Relaxed structures from a DFT study of a Si dangling bond (backed by three Si) near the interface of Si2N2O on Si(001)

They can include metastable forms and reference structures, such as a clean host or a free molecule. Learned potentials proposed many of the starting structures, and made any amorphous part.

A reaction's end (FH9N50O25Si161), relaxed in HSE06:
246
Lattice="11.5491 0 0 0 11.5491 0 -0.0578 0.2343 28.0609" pbc="T T T"
O 7.316 7.508 0.071
N 11.332 0.204 0.16
N 3.517 3.302 0.383
Si 9.515 3.915 0.718
Si 6.552 11.495 0.673
Si 1.383 0.312 0.897
Si 5.108 3.689 0.947
Si 5.868 7.644 0.851
Si 1.367 7.759 0.918
Si 9.711 0.113 0.979
Si 2.093 4.008 1.14
Si 10.46 7.887 1.161
Si 5.826 1.806 2.127
Si 9.611 5.874 2.111
Si 5.964 9.654 2.099
Si 1.902 9.801 2.053
Si 5.581 5.72 2.186
Si 9.537 2.073 2.252
Si 1.673 2.075 2.411
Si 1.921 5.97 2.368
Si 9.748 9.759 2.364
Si 3.904 9.768 3.387
Si 3.809 1.917 3.488
Si 7.632 5.817 3.462
Si 7.636 1.998 3.602
Si 11.476 5.783 3.61
Si 7.756 9.643 3.613
Si 11.367 2.05 3.749
Si 3.827 5.936 3.695
Si 0.121 9.767 3.662
Si 3.828 0.054 4.897
Si 7.689 0.054 4.939
Si 3.833 3.885 4.869
Si 7.667 3.943 4.91
Si 7.679 7.709 4.927
Si 11.537 7.771 4.935
Si 3.866 7.904 4.92
Si 11.527 0.098 5.042
Si 11.476 3.953 5.059
Si 1.936 0.088 6.319
Si 5.75 0.078 6.276
Si 9.581 0.054 6.347
Si 1.931 3.903 6.276
Si 5.737 3.941 6.257
Si 9.54 3.943 6.345
Si 1.929 7.793 6.283
Si 5.764 7.807 6.31
Si 9.602 7.755 6.308
Si 5.755 2.022 7.626
Si 1.942 5.833 7.619
Si 5.732 5.846 7.645
Si 1.927 2.013 7.668
Si 9.581 2.004 7.675
Si 9.586 5.846 7.698
Si 1.9 9.707 7.665
Si 5.761 9.732 7.671
Si 9.577 9.682 7.693
Si -0.019 2.01 9.003
Si 3.846 2.037 9.011
Si 7.656 2.014 9.022
Si 0.012 5.806 8.987
Si 3.822 5.823 9.023
Si 7.648 5.838 9.034
Si -0.019 9.697 9.027
Si 3.83 9.723 9.028
Si 7.657 9.728 9.06
Si 0.005 7.727 10.325
Si 3.825 7.762 10.336
Si -0.018 0.101 10.367
Si 3.836 0.134 10.373
Si 7.659 0.125 10.412
Si -0.005 3.906 10.405
Si 3.816 3.915 10.431
Si 7.661 3.909 10.421
Si 7.643 7.77 10.362
Si 9.614 7.733 11.637
Si 9.614 0.111 11.73
Si 1.911 0.17 11.726
Si 5.72 7.733 11.711
Si 1.917 7.763 11.697
Si 5.727 0.135 11.777
Si 1.892 3.904 11.823
Si 5.734 3.889 11.8
Si 9.612 3.899 11.769
Si 9.626 9.659 12.947
Si 1.906 9.747 12.953
Si 5.695 9.683 12.988
Si 5.746 5.825 13.117
Si 1.92 5.879 13.119
Si 9.574 5.866 13.06
Si 9.657 1.985 13.181
Si 1.887 2 13.265
Si 5.719 2.015 13.259
Si 7.668 9.548 14.202
Si 3.772 9.701 14.338
Si 0.001 9.83 14.279
Si 11.491 5.999 14.391
Si 7.733 1.944 14.527
Si 3.85 5.807 14.509
Si 7.675 5.785 14.467
Si 3.787 1.986 14.709
Si 11.515 2.041 14.694
Si 7.657 11.371 15.591
Si 3.773 7.809 15.72
Si 7.598 7.758 15.728
Si -0.022 8.005 15.668
Si -0.002 4.194 15.846
Si 7.815 3.897 15.897
Si 3.794 11.44 15.91
Si 11.439 11.492 15.943
Si 3.805 4.006 16.078
Si 9.552 8.231 16.906
Si 5.844 10.687 16.892
Si 1.852 7.868 17.086
Si 5.651 8.177 17.055
Si 5.893 3.667 17.223
Si 9.363 11.12 17.162
Si 9.728 4.431 17.308
Si 1.798 4.645 17.32
Si 1.829 11.098 17.263
O 9.29 1.002 18.002
N 1.69 6.304 18.023
N 1.905 9.444 17.986
N 9.1 9.594 18.045
N 6.082 2.191 18.252
H 10.051 3.359 18.271
O 5.326 7.257 18.415
O 1.501 3.491 18.467
Si 9.769 6.59 18.454
N 1.939 0.65 18.608
N 6.305 4.686 18.618
Si 6.152 0.495 18.722
N 8.262 7.162 19.083
Si 1.733 2.202 19.41
Si 5.502 5.973 19.415
Si 8.847 1.454 19.482
Si 6.641 3.256 19.496
Si 8.3 8.856 19.47
N 11.024 7.04 19.631
N 4.857 11.21 19.599
Si 3.317 0.339 19.714
Si 1.12 6.55 19.677
Si 1.661 9.452 19.692
N 7.492 0.48 19.869
H 7.904 6.683 19.903
O 6.817 9.393 19.933
N 3.373 2.049 19.96
N 8.243 3.014 19.951
N 4.113 5.131 19.992
O 0.087 9.647 20.043
N 2.109 7.904 20.338
O 10.118 1.169 20.442
N 2.53 10.623 20.618
Si 4.123 3.412 20.655
Si 10.847 8.389 20.712
O 5.712 3.113 20.835
N 1.352 5.3 20.766
O 6.263 6.481 20.818
Si 5.513 10.019 20.752
N 0.807 2.481 20.915
N 9.232 8.796 20.928
Si 3.002 5.471 21.238
N 4.725 8.599 21.439
Si 7.488 0.34 21.586
Si 10.846 2.07 21.582
Si 8.431 3.26 21.664
O 10.04 3.494 21.769
Si 1.354 3.881 21.77
Si 3.073 8.134 21.807
N 3.069 3.877 21.874
N 6.018 11.15 21.987
H 7.692 4.434 22.105
Si 5.905 7.452 22.099
O -0.044 8.145 22.179
Si 2.415 10.778 22.294
N 8.706 10.979 22.332
N 8.036 1.771 22.474
N 3.061 6.583 22.508
Si 8.683 9.295 22.466
N 7.171 8.47 22.733
O 1.084 11.459 22.844
O 3.607 11.713 22.759
N 2.558 9.25 22.992
Si 5.13 0.337 23.228
N 10.747 1.43 23.205
Si 9.137 0.723 23.394
N 5.139 2.047 23.397
H 6.009 2.557 23.422
N 0.787 4.23 23.385
N 5.381 6.386 23.456
H 6.809 8.783 23.632
Si 11.077 8.045 23.737
Si 0.813 1.12 23.89
O 7.929 6.033 23.853
N 9.735 9.123 23.894
N 2.171 2.178 23.975
Si 3.779 5.98 23.982
N 10.508 6.475 23.956
Si 3.829 2.621 24.307
Si 11.287 5.053 24.354
N 3.481 4.338 24.458
Si 6.515 5.974 24.616
Si 2.135 9.328 24.646
Si 1.857 3.763 24.729
Si 9.181 5.914 24.821
N 0.858 8.141 24.835
N 5.428 11.366 24.818
H 1.621 10.63 24.937
N 8.518 11.584 24.889
N 9.864 4.337 25.021
H 5.282 10.415 25.12
O 6.545 4.488 25.261
Si 9.196 10.045 25.25
O 0.569 0.726 25.448
N 3.224 6.81 25.396
N 0.829 5.357 25.726
Si 1.529 6.913 25.839
O 6.417 7.133 25.757
O 3.372 9.322 25.767
N 4.13 2.072 25.971
O 8.029 9.202 26.021
Si 5.429 0.986 26.064
N 6.875 1.964 26.152
O 8.866 6.663 26.225
O 10.409 10.507 26.235
N 9.795 1.731 26.331
Si 8.261 0.977 26.365
N 1.652 3.156 26.372
Si 9.762 3.418 26.45
Si 10.979 0.473 26.531
Si 6.884 3.627 26.616
Si 7.686 7.732 26.58
Si 3.509 7.96 26.655
Si 2.962 2.387 27.169
H 10.748 6.57 27.215
Si 0.822 4.347 27.25
N 8.385 3.885 27.375
N 1.948 7.612 27.384
O 5.465 11.675 27.459
O 5.805 4.223 27.618
N 10.802 3.96 27.688
O 4.664 8.044 27.746
F 9.854 8.448 27.739
O 2.444 0.967 27.826
H 11.255 6.48 27.754
N 8.152 0.283 28.007

A reaction's end (FH7N50O25Si161), relaxed in HSE06:
244
Lattice="11.5491 0 0 0 11.5491 0 -0.0578 0.2343 28.0609" pbc="T T T"
O 7.344 7.492 0.075
N 11.329 0.223 0.16
N 3.508 3.323 0.37
Si 9.507 3.902 0.724
Si 6.549 11.497 0.671
Si 5.89 7.633 0.849
Si 1.381 0.33 0.888
Si 5.102 3.691 0.942
Si 1.408 7.753 0.936
Si 9.708 0.1 0.972
Si 2.083 4.013 1.142
Si 10.524 7.807 1.088
Si 1.908 9.809 2.047
Si 5.822 1.806 2.123
Si 9.624 5.853 2.104
Si 5.968 9.648 2.09
Si 5.592 5.714 2.188
Si 9.534 2.056 2.254
Si 9.755 9.694 2.28
Si 1.676 2.079 2.413
Si 1.944 5.964 2.382
Si 3.909 9.763 3.381
Si 3.811 1.912 3.49
Si 7.643 5.81 3.459
Si 7.634 1.989 3.6
Si 11.488 5.776 3.608
Si 7.779 9.622 3.58
Si 0.105 9.75 3.627
Si 11.366 2.041 3.747
Si 3.845 5.926 3.704
Si 3.833 0.045 4.893
Si 3.842 3.876 4.874
Si 7.674 3.935 4.907
Si 7.685 7.704 4.918
Si -0.009 7.766 4.925
Si 3.872 7.901 4.918
Si 7.698 11.583 4.92
Si 11.518 0.078 5.021
Si 11.481 3.945 5.056
Si 1.931 0.073 6.303
Si 5.759 0.064 6.265
Si 1.935 3.894 6.274
Si 5.747 3.933 6.258
Si 9.546 3.937 6.343
Si 9.607 7.75 6.301
Si 1.931 7.787 6.277
Si 5.771 7.803 6.306
Si 9.581 11.595 6.339
Si 5.763 2.009 7.619
Si 1.943 5.827 7.614
Si 5.737 5.841 7.641
Si 1.926 1.998 7.657
Si 9.583 1.995 7.67
Si 9.589 5.842 7.694
Si 1.902 9.7 7.661
Si 5.765 9.725 7.669
Si 9.579 9.676 7.689
Si -0.017 2.002 8.999
Si 3.848 2.024 9
Si 7.66 2.007 9.019
Si 0.014 5.801 8.984
Si 3.825 5.818 9.018
Si 7.651 5.834 9.031
Si -0.017 9.691 9.023
Si 3.831 9.717 9.024
Si 7.66 9.722 9.058
Si 0.006 7.722 10.323
Si 3.825 7.756 10.333
Si -0.017 0.094 10.365
Si 3.838 0.127 10.37
Si 7.662 0.119 10.412
Si -0.004 3.9 10.4
Si 3.817 3.906 10.421
Si 7.663 3.903 10.417
Si 7.645 7.765 10.361
Si 9.615 7.729 11.636
Si 9.616 0.107 11.729
Si 1.913 0.165 11.724
Si 5.72 7.728 11.709
Si 1.917 7.759 11.695
Si 5.728 0.131 11.775
Si 1.894 3.899 11.818
Si 5.734 3.883 11.794
Si 9.614 3.894 11.765
Si 9.627 9.655 12.947
Si 1.906 9.743 12.953
Si 5.694 9.679 12.988
Si 5.745 5.82 13.114
Si 1.921 5.873 13.116
Si 9.575 5.861 13.059
Si 9.657 1.982 13.179
Si 1.888 1.996 13.262
Si 5.719 2.012 13.257
Si 7.668 9.545 14.202
Si 3.771 9.699 14.339
Si 0.001 9.827 14.279
Si 11.492 5.994 14.391
Si 7.732 1.943 14.527
Si 3.85 5.804 14.509
Si 7.674 5.782 14.466
Si 3.787 1.985 14.708
Si 11.515 2.039 14.693
Si 7.656 11.369 15.591
Si 3.772 7.806 15.721
Si 7.596 7.755 15.728
Si -0.023 8.001 15.668
Si -0.003 4.191 15.848
Si 7.813 3.895 15.898
Si 3.793 11.44 15.91
Si 11.438 11.492 15.942
Si 3.803 4.004 16.081
Si 9.551 8.229 16.906
Si 5.844 10.688 16.893
Si 1.85 7.867 17.086
Si 5.65 8.175 17.057
Si 5.891 3.666 17.226
Si 9.362 11.12 17.163
Si 9.726 4.431 17.31
Si 1.795 4.644 17.326
Si 1.826 11.103 17.264
O 9.287 1.003 18.002
N 1.685 6.304 18.027
N 1.902 9.446 17.983
N 9.101 9.594 18.045
N 6.082 2.192 18.257
H 10.048 3.359 18.273
O 5.323 7.256 18.417
O 1.497 3.498 18.481
Si 9.768 6.59 18.458
N 1.937 0.658 18.608
N 6.301 4.686 18.622
Si 6.154 0.495 18.723
N 8.26 7.163 19.084
Si 1.731 2.207 19.422
Si 5.499 5.973 19.418
Si 8.847 1.457 19.483
Si 6.638 3.257 19.502
Si 8.302 8.856 19.471
N 11.02 7.044 19.637
N 4.859 11.214 19.601
Si 3.317 0.342 19.712
Si 1.114 6.555 19.68
Si 1.658 9.452 19.688
N 7.494 0.481 19.871
H 7.902 6.684 19.903
O 6.819 9.394 19.927
N 3.371 2.05 19.968
N 8.241 3.015 19.957
N 4.106 5.133 19.995
O 0.084 9.65 20.038
N 2.107 7.906 20.336
O 10.121 1.172 20.439
N 2.528 10.623 20.609
Si 4.116 3.415 20.659
Si 10.846 8.396 20.718
Si 5.515 10.016 20.748
O 5.707 3.118 20.839
N 1.34 5.31 20.779
O 6.263 6.477 20.821
N 0.806 2.491 20.934
N 9.23 8.797 20.933
Si 2.996 5.475 21.238
N 4.728 8.595 21.429
Si 7.492 0.339 21.587
Si 10.843 2.067 21.585
Si 8.433 3.261 21.671
O 10.042 3.493 21.776
Si 1.339 3.901 21.788
Si 3.076 8.133 21.801
N 3.056 3.882 21.874
N 6.025 11.141 21.988
H 7.691 4.433 22.111
Si 5.903 7.451 22.1
O -0.039 8.169 22.185
Si 2.422 10.777 22.283
N 8.708 10.979 22.334
N 8.04 1.77 22.478
N 3.057 6.585 22.509
Si 8.681 9.295 22.473
N 7.167 8.473 22.736
O 3.614 11.72 22.735
O 1.082 11.437 22.838
N 2.58 9.254 22.984
Si 5.133 0.326 23.224
N 10.752 1.421 23.205
Si 9.136 0.718 23.4
N 5.164 2.036 23.388
H 6.04 2.538 23.406
N 0.8 4.266 23.436
N 5.372 6.389 23.458
H 6.796 8.794 23.628
Si 11.082 8.065 23.745
O 7.924 6.03 23.832
Si 0.813 1.095 23.884
N 9.731 9.132 23.902
N 2.195 2.139 23.957
Si 3.767 5.98 23.986
N 10.511 6.493 23.952
Si 3.866 2.612 24.299
N 3.49 4.322 24.439
Si 11.307 5.099 24.427
Si 6.517 5.981 24.61
Si 2.175 9.348 24.639
Si 1.886 3.692 24.673
Si 9.178 5.913 24.802
N 0.866 8.202 24.839
N 5.408 11.363 24.821
H 1.739 10.68 24.937
N 8.518 11.581 24.897
N 9.868 4.34 25.013
H 5.213 10.421 25.131
O 6.546 4.497 25.261
Si 9.202 10.044 25.266
O 0.57 0.729 25.447
N 3.196 6.795 25.403
O 6.409 7.153 25.741
O 3.429 9.302 25.742
N 0.678 5.518 25.867
Si 1.5 6.981 25.874
N 4.126 2.083 25.967
Si 5.422 0.987 26.067
N 6.867 1.965 26.145
O 8.066 9.19 26.065
O 8.83 6.617 26.214
N 9.794 1.744 26.326
N 1.64 3.242 26.34
O 10.408 10.516 26.254
Si 8.26 0.986 26.364
Si 9.762 3.436 26.45
Si 10.977 0.487 26.532
Si 6.881 3.629 26.613
Si 7.689 7.712 26.576
Si 3.536 7.948 26.648
Si 2.945 2.433 27.147
Si 0.802 4.416 27.257
N 8.377 3.874 27.381
N 1.976 7.664 27.396
O 5.454 11.679 27.462
O 5.797 4.221 27.611
F 10.104 8.204 27.589
N 10.792 3.985 27.697
O 4.694 8.019 27.736
O 2.407 1.016 27.792
N 8.146 0.292 28.002
